Relaxed point defects in AgMg2InSe4 (Cm)

Each is one defect in a periodic cell, named by the atoms that it adds and removes. Nearby atoms may have rearranged, and its site needn't be the most stable one. Unless it was free, the lattice is the bulk crystal's, which may come from another functional.

S in place of one Se atom (Ag6In6Mg12SSe23, charge +2), loosely relaxed in r2SCAN+rVV10:
48
Lattice="4.3522 -6.3566 6.5498 4.3522 6.3566 6.5498 -11.0915 -6.3566 6.4917" pbc="T T T"
Mg 0.508 0.012 3.133
In -2.306 -2.231 3.345
Se 0.122 -2.141 4.464
Se -7.419 -4.29 4.655
Se -3.998 -2.206 5.208
Ag -3.071 -4.309 6.527
Mg 0.073 -6.345 7.101
Mg -0.106 -2.037 7.057
Mg -0.095 2.066 7.055
Ag 4.458 2.553 7.144
Mg -7.512 -4.239 7.244
Ag 4.442 -2.53 7.152
Se -1.246 0.017 7.89
Se -0.952 -4.233 7.968
S -8.467 -6.363 8.279
Se -5.155 -4.179 8.302
Se 2.216 -2.022 8.31
Se 2.226 2.042 8.307
Se 2.494 -6.352 8.409
In -5.219 -6.357 9.754
In 2.047 -4.111 9.893
In -5.391 -2.125 9.957
In 2.282 0.014 9.974
Mg 5.929 -2.165 10.347
Mg -1.78 -8.532 10.371
Se -7.733 -6.422 10.432
Mg -1.782 -4.172 10.366
Mg -1.712 0.008 10.355
Mg 5.946 2.199 10.368
Se 4.477 -4.19 11.008
Se -3.025 -6.351 11.128
Se 4.705 0.015 11.07
Se -3.067 -2.057 11.196
Se -7.298 -10.335 11.649
Se -7.319 -2.413 11.62
Se 0.454 -0.023 11.719
Se 0.352 -4.198 11.752
Ag 7.982 -0.021 12.419
Ag 0.924 -6.383 13.044
Ag 1.293 -2.111 13.062
Mg -3.268 -6.346 13.713
Mg -3.148 -2.113 13.785
Se -4.336 -8.487 14.466
Se -4.33 -4.209 14.484
Se 3.404 -2.1 14.521
Se -0.785 -2.181 14.845
Se -1.001 -6.354 14.978
In -1.036 -4.225 16.508

S in place of one Se atom (Ag6In6Mg12SSe23, charge -2), relaxed in r2SCAN+rVV10:
48
Lattice="4.3522 -6.3566 6.5498 4.3522 6.3566 6.5498 -11.0915 -6.3566 6.4917" pbc="T T T"
In -2.21 -2.155 3.44
Mg 1.374 0.01 3.786
Se 0.213 -2.226 4.408
Se -7.392 -4.253 4.514
Se -4.002 -2.169 5.219
S 2.239 -0.004 6.01
Ag -3.324 -0.006 6.55
Ag -3.256 -4.25 6.748
Mg 0.426 -1.803 6.966
Mg 0.435 1.8 6.965
Mg -7.696 -4.205 7.13
Mg 0.012 -6.357 7.199
Se -8.898 -6.351 7.849
Se -0.898 -4.064 7.816
Se -1.114 0.002 7.895
Se 2.321 -6.359 8.445
Se -5.416 -4.259 8.376
Se 2.489 -2.156 8.483
Se 2.504 2.142 8.479
In -5.426 -2.159 9.88
In 2.137 -4.216 9.99
In 2.349 -0.006 9.982
Mg -1.697 -8.494 10.223
Mg -1.698 -4.217 10.226
Mg 5.982 -2.094 10.212
Mg 5.985 2.102 10.215
Mg -1.652 -0.001 10.348
In -5.701 -6.356 10.405
Se -2.912 -6.357 10.956
Se 4.559 -4.116 10.961
Se -3.042 -2.103 11.066
Se 4.752 0.004 11.141
Se -7.303 -10.438 11.622
Se -7.308 -2.282 11.618
Se 0.507 -0.002 11.745
Se 0.351 -4.193 11.773
Ag -6.789 -7.908 12.682
Ag -6.783 -4.81 12.679
Ag 8.642 -0.006 13.015
Ag 1.106 -2.109 13.294
Mg -3.26 -6.351 13.52
Mg -3.342 -2.142 13.684
Se -4.612 -8.407 14.194
Se -4.61 -4.295 14.197
Se 3.459 -2.295 14.365
Se -1.049 -6.355 14.922
Se -1.058 -2.094 14.925
In -1.073 -4.195 16.431

S in place of one Se atom (Ag12In12Mg24SSe47), relaxed in r2SCAN+rVV10:
96
Lattice="6.7393 0 -13.0415 3.3696 12.7131 -6.5207 15.4437 0 0.0581" pbc="T T T"
Se 20.077 10.6 -18.199
Se 15.814 10.605 -17.725
In 15.738 8.482 -16.158
In 23.469 6.358 -16.117
In 23.478 10.596 -16.123
Mg 19.439 6.359 -15.76
Mg 11.72 8.474 -15.786
Mg 19.45 10.592 -15.759
Se 18.134 4.237 -14.988
Se 10.408 6.352 -15.014
Se 18.123 8.481 -14.994
Se 10.424 10.61 -15.037
Se 13.887 4.235 -14.428
Se 21.602 6.354 -14.395
Se 13.884 8.48 -14.424
Se 21.615 10.595 -14.4
Ag 6.891 0.014 -12.973
Ag 14.489 2.119 -13.004
Ag 6.773 4.231 -13.046
Ag 14.493 6.358 -13.017
Ag 6.777 8.476 -13.04
Ag 14.498 10.608 -13.018
Mg 17.875 0.002 -12.388
Mg 10.093 2.045 -12.386
Mg 17.861 4.239 -12.387
Mg 10.134 6.341 -12.41
Mg 17.861 8.481 -12.389
Mg 10.149 10.599 -12.428
S 9.016 0 -11.688
Se 16.707 2.116 -11.678
Se 8.985 4.208 -11.705
Se 16.705 6.359 -11.679
Se 8.99 8.477 -11.704
Se 16.704 10.598 -11.669
Se 20.208 0.003 -11.181
Se 12.444 2.108 -11.205
Se 20.184 4.244 -11.171
Se 12.462 6.355 -11.2
Se 20.184 8.483 -11.166
Se 12.468 10.596 -11.201
In 12.393 -0.001 -9.625
In 20.108 2.122 -9.602
In 12.369 4.23 -9.637
In 20.099 6.36 -9.596
In 12.381 8.478 -9.631
In 20.103 10.6 -9.592
Mg 8.371 0 -9.358
Mg 8.351 4.24 -9.265
Mg 8.349 8.488 -9.26
Mg 16.08 2.122 -9.238
Mg 16.07 6.356 -9.239
Mg 16.085 10.601 -9.224
Se 14.769 0 -8.467
Se 7.054 2.104 -8.516
Se 14.754 4.233 -8.475
Se 7.038 6.362 -8.494
Se 14.766 8.478 -8.467
Se 7.034 10.608 -8.471
Se 10.503 -0.001 -7.934
Se 18.245 2.122 -7.879
Se 10.514 4.233 -7.904
Se 18.233 6.365 -7.873
Se 10.518 8.478 -7.908
Se 18.25 10.641 -7.855
Ag 3.405 0.002 -6.52
Ag 11.128 2.104 -6.499
Ag 3.407 4.243 -6.52
Ag 11.123 6.356 -6.497
Ag 3.402 8.493 -6.529
Ag 11.12 10.594 -6.483
Mg 14.496 0.001 -5.862
Mg 6.78 2.115 -5.907
Mg 14.491 4.236 -5.869
Mg 6.764 6.372 -5.89
Mg 14.492 8.477 -5.866
Mg 6.723 10.667 -5.866
Se 5.617 0.001 -5.185
Se 13.334 2.118 -5.151
Se 5.62 4.237 -5.183
Se 13.335 6.357 -5.158
Se 5.613 8.504 -5.185
Se 9.099 2.119 -4.68
Se 9.092 6.359 -4.68
Se 16.815 8.474 -4.651
Se 16.818 0.002 -4.648
Se 16.814 4.237 -4.646
In 9.009 0 -3.109
In 16.734 2.118 -3.073
In 9.01 4.236 -3.11
Mg 4.985 0 -2.745
Mg 12.713 2.116 -2.706
Mg 4.978 4.226 -2.739
Se 3.663 2.106 -1.951
Se 11.39 0.002 -1.948
Se 7.149 -0.001 -1.384
Se 14.879 2.087 -1.338
